Relaxed structures: P63/mmc BaAgSb(0001) on P63/mmc GaSe(0001)

4 cells of BaAgSb(0001) on 7 of GaSe(0001), with [2-1-10] along [5-4-10]; the film is strained by +2.6% and +2.6% in the plane and −2.0% along its normal. The learned potential PET-MAD placed the film on the substrate, for up to three pairs of terminations. DFT then relaxed up to 6 Å on each side of the interface, with the rest of the substrate held and the rest of the film rigid, and the same atoms of each slab alone.

The interface (20 Ag, 20 Ba, 42 Ga, 20 Sb and 42 Se atoms), relaxed in r2SCAN+rVV10:
144
Lattice="-1.8787 9.7623 0 -7.515 -6.5082 0 0 0 60.48" pbc="T T F"
Se -7.516 -4.335 7.523
Se -5.637 -1.081 7.523
Se -1.88 -1.081 7.523
Se -7.516 2.173 7.523
Se -3.759 2.173 7.523
Se -5.637 5.427 7.523
Se -1.88 5.427 7.523
Ga -7.517 -2.167 8.686
Ga -3.76 -2.167 8.686
Ga -5.638 1.087 8.686
Ga -1.881 1.087 8.686
Ga -7.517 4.341 8.686
Ga -3.76 4.341 8.686
Ga -1.881 7.596 8.686
Ga -7.514 -2.17 11.127
Ga -3.756 -2.17 11.127
Ga -5.635 1.085 11.127
Ga -1.878 1.085 11.127
Ga -7.514 4.339 11.127
Ga -3.756 4.339 11.127
Ga -1.878 7.593 11.127
Se -7.515 -4.339 12.288
Se -5.636 -1.085 12.288
Se -1.879 -1.085 12.288
Se -7.515 2.169 12.288
Se -3.758 2.169 12.288
Se -5.636 5.423 12.288
Se -1.879 5.423 12.288
Se -7.515 -2.169 15.548
Se -3.758 -2.169 15.548
Se -5.636 1.085 15.548
Se -1.879 1.085 15.548
Se -7.515 4.339 15.548
Se -3.757 4.339 15.548
Se -1.879 7.593 15.548
Ga -7.515 -4.339 16.707
Ga -5.636 -1.085 16.707
Ga -1.879 -1.085 16.707
Ga -7.515 2.169 16.707
Ga -3.758 2.169 16.707
Ga -5.636 5.423 16.707
Ga -1.879 5.423 16.707
Ga -7.515 -4.339 19.141
Ga -5.636 -1.085 19.141
Ga -1.879 -1.085 19.141
Ga -7.515 2.169 19.141
Ga -3.758 2.169 19.141
Ga -5.636 5.423 19.141
Ga -1.879 5.423 19.141
Se -7.515 -2.169 20.3
Se -3.758 -2.169 20.3
Se -5.636 1.085 20.3
Se -1.879 1.085 20.3
Se -7.515 4.339 20.3
Se -3.757 4.339 20.3
Se -1.879 7.593 20.3
Se -7.515 -4.339 23.56
Se -5.636 -1.085 23.56
Se -1.879 -1.085 23.56
Se -7.515 2.169 23.56
Se -3.758 2.169 23.56
Se -5.636 5.423 23.56
Se -1.879 5.423 23.56
Ga -7.531 -2.171 24.721
Ga -3.75 -2.171 24.68
Ga -5.641 1.089 24.683
Ga -1.867 1.089 24.716
Ga -7.525 4.341 24.719
Ga -3.748 4.35 24.706
Ga -1.881 7.599 24.736
Ga -3.728 -2.148 27.093
Ga -5.661 1.119 27.097
Ga -1.794 1.067 27.142
Ga -3.698 4.383 27.132
Ga -7.585 -2.214 27.154
Ga -7.565 4.341 27.155
Ga -1.883 7.554 27.182
Se -5.651 -1.079 28.216
Se -3.734 2.153 28.226
Se -1.889 -1.097 28.343
Se -7.502 2.171 28.338
Se -5.634 5.425 28.297
Se -7.507 -4.345 28.393
Se -1.873 5.41 28.399
Ba -4.149 -1.951 31.076
Ba -5.241 3.01 31.071
Ag -7.17 -2.45 32.897
Sb -6.167 0.233 32.916
Ag -8.109 2.421 32.944
Sb -2.43 3.491 33.013
Sb -7.131 5.137 32.98
Ag -3.308 0.811 33.066
Ag -4.235 5.68 33.118
Sb -3.359 8.377 33.109
Ba -0.522 1.353 35.188
Ba -1.439 6.213 35.181
Ba -4.31 -1.917 35.297
Ba -5.241 2.951 35.289
Sb -7.107 -2.454 37.521
Ag -6.168 0.258 37.521
Sb -3.35 0.801 37.521
Sb -8.046 2.428 37.521
Ag -2.41 3.512 37.521
Ag -7.107 5.139 37.521
Sb -4.289 5.682 37.521
Ag -3.349 8.393 37.521
Ba -4.289 -1.911 39.777
Ba -0.531 1.343 39.777
Ba -5.228 2.97 39.777
Ba -1.471 6.224 39.777
Ag -7.107 -2.454 42.032
Sb -6.168 0.258 42.032
Ag -3.35 0.801 42.032
Ag -8.046 2.428 42.032
Sb -2.41 3.512 42.032
Sb -7.107 5.139 42.032
Ag -4.289 5.682 42.032
Sb -3.349 8.393 42.032
Ba -4.289 -1.911 44.287
Ba -0.531 1.343 44.287
Ba -5.228 2.97 44.287
Ba -1.471 6.224 44.287
Sb -7.107 -2.454 46.543
Ag -6.168 0.258 46.543
Sb -3.35 0.801 46.543
Sb -8.046 2.428 46.543
Ag -2.41 3.512 46.543
Ag -7.107 5.139 46.543
Sb -4.289 5.682 46.543
Ag -3.349 8.393 46.543
Ba -0.557 1.337 48.766
Ba -1.496 6.218 48.766
Ba -4.263 -1.904 48.854
Ba -5.202 2.977 48.854
Ag -7.044 -2.441 50.897
Ag -7.983 2.44 50.897
Sb -6.182 0.257 50.984
Sb -7.121 5.138 50.984
Ag -3.432 0.788 51.14
Ag -4.372 5.669 51.14
Sb -2.404 3.516 51.189
Sb -3.344 8.398 51.189
Ba -0.413 1.37 52.915
Ba -1.352 6.251 52.915

The strained slab of P63/mmc BaAgSb(0001) alone (20 Ag, 20 Ba and 20 Sb atoms), relaxed in r2SCAN+rVV10:
60
Lattice="-1.8787 9.7623 0 -7.515 -6.5082 0 0 0 35.84" pbc="T T F"
Ba -4.172 -1.903 7.063
Ba -5.112 2.979 7.063
Ag -7.167 -2.479 8.811
Sb -6.167 0.239 8.757
Ag -8.106 2.402 8.812
Sb -7.106 5.12 8.757
Ag -3.296 0.793 9.038
Sb -2.413 3.49 8.98
Ag -4.236 5.674 9.039
Sb -3.352 8.372 8.982
Ba -0.5 1.331 11.095
Ba -1.439 6.212 11.094
Ba -4.298 -1.929 11.206
Ba -5.238 2.952 11.206
Sb -7.099 -2.467 13.409
Ag -6.16 0.244 13.409
Sb -3.342 0.787 13.409
Sb -8.038 2.414 13.409
Ag -2.402 3.499 13.409
Ag -7.099 5.126 13.409
Sb -4.281 5.668 13.409
Ag -3.342 8.38 13.409
Ba -4.281 -1.925 15.665
Ba -0.523 1.329 15.665
Ba -5.22 2.956 15.665
Ba -1.463 6.21 15.665
Ag -7.099 -2.467 17.92
Sb -6.16 0.244 17.92
Ag -3.342 0.787 17.92
Ag -8.038 2.414 17.92
Sb -2.402 3.499 17.92
Sb -7.099 5.126 17.92
Ag -4.281 5.668 17.92
Sb -3.342 8.38 17.92
Ba -4.281 -1.925 20.175
Ba -0.523 1.329 20.175
Ba -5.22 2.956 20.175
Ba -1.463 6.21 20.175
Sb -7.099 -2.467 22.43
Ag -6.16 0.244 22.43
Sb -3.342 0.787 22.43
Sb -8.038 2.414 22.43
Ag -2.402 3.499 22.43
Ag -7.099 5.126 22.43
Sb -4.281 5.668 22.43
Ag -3.342 8.38 22.43
Ba -4.255 -1.918 24.742
Ba -0.549 1.324 24.654
Ba -5.194 2.963 24.742
Ba -1.488 6.205 24.654
Ag -7.036 -2.454 26.785
Ag -7.975 2.427 26.785
Sb -6.174 0.243 26.872
Sb -7.113 5.124 26.872
Ag -3.424 0.774 27.028
Ag -4.364 5.656 27.028
Sb -2.396 3.503 27.077
Sb -3.336 8.384 27.077
Ba -0.405 1.356 28.802
Ba -1.344 6.237 28.802
